Relaxed surfaces of Sr2Nb2O7 (Fd-3m)

Miller indices refer to the conventional cell with roughly a = 10.6 Å. A slab's termination, or an adsorbate's site, needn't be the most stable one. Unless it was free, the lattice is the bulk crystal's, which may come from another functional.

A (111) slab (16 Nb, 56 O and 16 Sr atoms), relaxed in r2SCAN with the first 32 atoms held:
88
Lattice="7.5318 0 0 0 13.0454 0 0 0 27.6993" pbc="T T F"
Sr 1.883 1.087 11.93
Nb 5.649 1.087 11.93
Nb 0 4.348 11.93
Nb 3.766 4.348 11.93
Nb 1.883 7.61 11.93
Sr 5.649 7.61 11.93
Nb 0 10.871 11.93
Nb 3.766 10.871 11.93
O 1.883 3.808 12.312
O 0.473 6.249 12.312
O 3.292 6.249 12.312
O 5.649 10.331 12.312
O 4.239 12.772 12.312
O 7.058 12.772 12.312
O 5.649 1.634 13.85
O 4.239 4.075 13.85
O 7.058 4.075 13.85
O 1.883 8.156 13.85
O 0.473 10.598 13.85
O 3.292 10.598 13.85
O 1.883 1.087 14.236
O 5.649 7.61 14.236
Sr 0 0 15.005
Sr 3.766 0 15.005
Sr 1.883 3.261 15.005
Nb 5.649 3.261 15.005
Sr 0 6.523 15.005
Sr 3.766 6.523 15.005
Nb 1.883 9.784 15.005
Sr 5.649 9.784 15.005
O 1.883 5.436 15.774
O 5.649 11.958 15.774
O 1.975 5.55 7.47
O 5.803 10.409 7.826
O 5.682 3.24 7.906
O 4.35 12.802 7.867
O 1.908 9.829 7.973
Sr 3.84 8.82 8.529
Sr 3.943 2.017 8.748
Sr 5.631 5.289 8.834
Sr 0.013 8.939 8.847
Nb 5.451 11.816 8.913
Sr 1.998 11.914 8.863
Sr 7.398 2.2 8.965
Nb 1.903 5.478 9.204
O 1.862 1.162 9.444
O 5.659 7.545 9.413
O 0.359 4.583 9.848
O 3.413 4.568 9.864
O 1.912 7.228 9.882
O 5.765 0.583 10.016
O 4.117 10.994 9.962
O 7.175 11.225 10.029
O 4.231 2.474 11.488
O 7.084 2.487 11.513
O 5.65 4.906 11.476
O 0.469 8.941 11.524
O 1.917 11.423 11.539
O 3.293 8.943 11.562
O 4.235 2.546 15.995
O 7.072 2.566 16.001
O 5.645 5.094 16.037
O 1.961 11.505 16.048
O 3.422 8.949 16.066
O 0.582 9.046 16.071
O 0.521 0.232 17.709
O 1.896 2.784 17.734
O 7.088 6.847 17.785
O 3.276 0.227 17.868
Nb 5.699 5.398 17.874
Nb 3.728 8.795 17.918
O 5.649 9.32 17.864
Nb 1.87 11.948 17.875
O 4.338 6.919 17.991
Sr 1.894 5.415 18.138
Sr 5.666 12.058 18.143
O 5.666 1.62 18.264
Nb 0.034 2.212 18.332
Nb 3.764 2.222 18.357
O 4.272 4.246 18.378
O 7.07 4.225 18.441
O 1.99 8.184 18.443
Nb 7.514 8.711 18.467
O 3.326 10.612 18.462
O 0.544 10.686 18.488
O 0.353 1.907 19.981
O 3.484 2.078 20.032
O 7.173 8.461 20.12

A (110) slab (12 Nb, 42 O and 12 Sr atoms), relaxed in r2SCAN with the first 26 atoms held:
66
Lattice="7.5318 0 0 0 10.6515 0 0 0 27.6444" pbc="T T F"
Sr 1.883 2.663 11.939
Nb 5.649 2.663 11.939
Nb 1.883 7.989 11.939
Sr 5.649 7.989 11.939
O 4.239 3.994 12.413
O 7.058 3.994 12.413
O 0.473 6.657 12.413
O 3.292 6.657 12.413
Sr 0 0 13.822
Sr 3.766 0 13.822
O 1.883 1.331 13.822
O 5.649 2.001 13.822
O 1.883 4.664 13.822
Nb 0 5.326 13.822
Nb 3.766 5.326 13.822
O 5.649 5.988 13.822
O 1.883 8.651 13.822
O 5.649 9.32 13.822
O 4.239 3.994 15.232
O 7.058 3.994 15.232
O 0.473 6.657 15.232
O 3.292 6.657 15.232
Sr 1.883 2.663 15.705
Nb 5.649 2.663 15.705
Nb 1.883 7.989 15.705
Sr 5.649 7.989 15.705
O 0.456 7.237 7.564
O 3.31 7.237 7.564
Sr 5.649 8.259 8.095
Nb 1.883 8.07 8.263
O 0.466 9.705 8.598
O 3.3 9.705 8.598
O 5.649 6.863 9.859
O 5.649 10.231 9.919
Sr 3.841 5.187 9.995
Sr 7.456 5.187 9.995
O 1.883 4.101 10.081
O 1.883 7.41 10.087
O 1.883 0.691 10.229
O 5.649 3.394 10.227
Nb 0.078 10.583 10.208
Nb 3.688 10.583 10.208
O 4.2 1.323 11.465
O 7.098 1.323 11.465
O 0.394 9.293 11.532
O 3.371 9.293 11.532
O 0.394 9.293 16.112
O 3.371 9.293 16.112
O 4.2 1.323 16.179
O 7.098 1.323 16.179
O 1.883 0.691 17.415
O 5.649 3.394 17.417
Nb 0.078 10.583 17.437
Nb 3.688 10.583 17.437
O 1.883 4.101 17.563
Sr 3.841 5.187 17.65
Sr 7.456 5.187 17.65
O 1.883 7.41 17.557
O 5.649 10.231 17.726
O 5.649 6.863 17.786
O 0.466 9.705 19.047
O 3.3 9.705 19.047
Nb 1.883 8.07 19.382
Sr 5.649 8.259 19.55
O 0.456 7.237 20.081
O 3.31 7.237 20.081

A (111) slab (8 Nb, 28 O and 8 Sr atoms), relaxed in r2SCAN with the first 18 atoms held:
44
Lattice="7.5318 0 0 -3.7659 6.5227 0 0 0 26.1619" pbc="T T F"
Sr 0 0 11.157
Sr 3.766 0 11.157
Sr -1.883 3.261 11.157
Nb 1.883 3.261 11.157
O -1.883 5.436 11.926
O 0.473 2.448 12.312
O 3.292 2.448 12.312
O 1.883 4.889 12.312
O 4.239 0.273 13.85
O 7.058 0.273 13.85
O 5.649 2.715 13.85
Nb 0 2.174 14.232
Nb 3.766 2.174 14.232
Sr -1.883 5.436 14.232
Nb 1.883 5.436 14.232
O 1.883 1.634 14.614
O 0.473 4.075 14.614
O 3.292 4.075 14.614
O 0.474 2.448 7.43
O 3.292 2.448 7.43
O 1.883 4.888 7.43
Sr 5.649 1.087 7.782
O -1.883 3.843 7.908
O -3.262 6.232 7.908
O -0.504 6.232 7.908
Nb 1.883 1.166 8.043
Nb 0.069 4.309 8.043
Nb 3.697 4.309 8.043
O 1.883 1.558 9.851
O 0.408 4.113 9.851
O 3.358 4.113 9.851
O 5.649 1.087 10.005
O -0.429 1.926 16.012
O 4.195 1.926 16.012
O 1.883 5.931 16.012
O -1.883 5.436 16.568
Sr 1.883 1.083 17.43
Sr -0.004 4.351 17.43
Sr 3.77 4.351 17.43
Nb 5.649 1.087 17.511
O 4.165 0.231 18.21
O 7.132 0.231 18.21
O 5.649 2.8 18.21
O 1.883 3.261 18.17

A (100) slab (8 Nb, 28 O and 8 Sr atoms), relaxed in r2SCAN with the first 15 atoms held:
44
Lattice="7.5318 0 0 0 7.5318 0 0 0 26.0515" pbc="T T F"
Sr 1.883 1.883 11.694
Nb 5.649 1.883 11.694
Sr 1.883 5.649 11.694
Nb 5.649 5.649 11.694
O 5.649 3.766 12.356
O 4.239 1.41 13.026
O 7.058 1.41 13.026
O 1.883 3.766 13.026
O 4.239 6.122 13.026
O 7.058 6.122 13.026
O 1.883 0 13.695
Nb 0 0 14.357
Nb 3.766 0 14.357
Sr 0 3.766 14.357
Sr 3.766 3.766 14.357
O 0.054 3.654 7.594
O 6.906 0.668 7.851
O 3.23 5.382 7.954
O 4.779 2.741 8.119
Nb 6.664 2.377 8.417
Sr 0.7 6.066 8.452
Sr 4.05 0.035 9.093
Nb 3.58 4.007 9.099
O 1.947 3.693 9.768
O 2 7.413 10.081
O 6.99 2.288 10.335
O 4.179 5.225 10.456
O 6.973 5.387 10.465
O 4.199 2.325 10.571
O 5.509 0.021 11.155
O 5.649 7.53 15.174
O 3.436 1.558 15.665
O 0.331 5.974 15.657
O 0.457 1.341 15.807
O 3.303 6.187 15.832
O 5.65 3.764 15.947
O 1.878 3.765 16.788
Sr 5.705 1.797 16.93
Sr 5.597 5.73 16.932
Nb 2.27 1.816 17.082
Nb 1.502 5.723 17.074
O 1.869 0.009 17.71
O 3.571 2.084 18.276
O 0.203 5.451 18.272

A (331) slab (20 Nb, 70 O and 20 Sr atoms), relaxed in r2SCAN with the first 44 atoms held:
110
Lattice="7.5318 0 0 3.7659 16.4151 0 0 0 27.468" pbc="T T F"
O 1.883 1.508 11.519
Nb 3.766 0.864 11.671
Nb 7.532 0.864 11.671
Sr 5.649 9.071 11.671
Nb 9.415 9.071 11.671
O 5.649 0.22 11.823
O 3.292 7.884 12.437
O 8.005 7.884 12.437
O 5.649 14.043 12.434
O 9.415 13.391 12.587
O 4.239 2.483 12.737
O 7.058 2.483 12.737
Sr 1.883 3.888 12.893
Nb 5.649 3.888 12.893
Sr 3.766 12.095 12.893
Sr 7.532 12.095 12.893
O 4.239 5.292 13.048
O 7.058 5.292 13.048
O 5.649 10.799 13.198
O 4.239 16.306 13.348
O 7.058 16.306 13.348
O 9.415 10.148 13.352
O 5.649 7.556 13.963
Nb 3.766 6.912 14.115
Nb 7.532 6.912 14.115
Nb 5.649 15.119 14.115
Sr 9.415 15.119 14.115
O 1.883 6.267 14.266
O 5.649 3.675 14.877
O 4.239 13.932 14.881
O 7.058 13.932 14.881
O 1.883 3.024 15.031
O 3.292 8.531 15.181
O 8.005 8.531 15.181
Sr 3.766 1.728 15.336
Sr 7.532 1.728 15.336
Sr 5.649 9.935 15.336
Nb 9.415 9.935 15.336
O 3.292 11.34 15.492
O 8.005 11.34 15.492
O 5.649 0.432 15.642
O 4.239 5.939 15.792
O 7.058 5.939 15.792
O 5.649 16.195 15.795
O 1.883 1.268 7.537
O 3.306 7.401 7.619
O 7.992 7.401 7.619
Sr 5.649 8.539 7.805
Nb 9.415 8.414 8.047
O 3.311 10.049 7.968
O 7.987 10.049 7.968
Sr 3.882 16.328 8.075
Sr 7.415 16.328 8.075
O 9.415 15.277 8.185
O 5.649 14.621 8.525
O 4.24 3.991 8.565
O 7.058 3.991 8.565
Sr 1.883 3.003 9.082
O 5.649 10.744 9.234
O 9.415 11.943 9.273
Nb 5.649 3.208 9.404
Nb 3.696 11.219 9.397
Nb 7.601 11.219 9.397
O 5.649 7.56 9.848
O 4.258 1.698 9.977
O 7.04 1.698 9.977
O 1.883 8.103 9.966
Sr 3.777 6.042 10.062
Sr 7.52 6.042 10.062
O 4.224 12.874 10.189
O 7.074 12.874 10.189
Nb 5.649 14.354 10.327
Sr 9.415 14.324 10.371
O 4.203 15.635 10.62
O 7.095 15.635 10.62
O 1.883 4.846 10.675
O 5.649 4.332 10.941
O 3.362 10.249 10.978
O 7.936 10.249 10.978
O 9.415 13.657 16.347
Sr 1.883 4.9 16.516
Nb 5.649 4.961 16.595
Nb 3.743 12.927 16.566
Nb 7.554 12.927 16.566
O 5.649 12.33 16.747
O 9.415 9.569 17.293
O 4.124 3.615 17.405
O 7.173 3.615 17.405
O 5.649 9.179 17.605
O 4.166 14.593 17.677
O 7.132 14.593 17.677
Sr 9.415 15.762 17.661
O 3.614 0.978 17.835
O 7.684 0.978 17.835
Nb 5.649 15.747 17.814
O 5.649 5.887 18.15
Sr 3.77 7.768 18.08
Sr 7.528 7.768 18.08
O 1.883 6.472 18.164
O 3.254 12.081 18.193
O 8.044 12.081 18.193
Nb 3.775 2.481 18.774
Nb 7.523 2.481 18.774
Nb 9.415 10.619 18.88
Sr 5.649 10.967 18.973
O 1.883 2.885 19.213
O 5.649 2.343 19.484
O 5.649 16.317 19.492
O 3.331 9.882 19.708
O 7.966 9.882 19.708
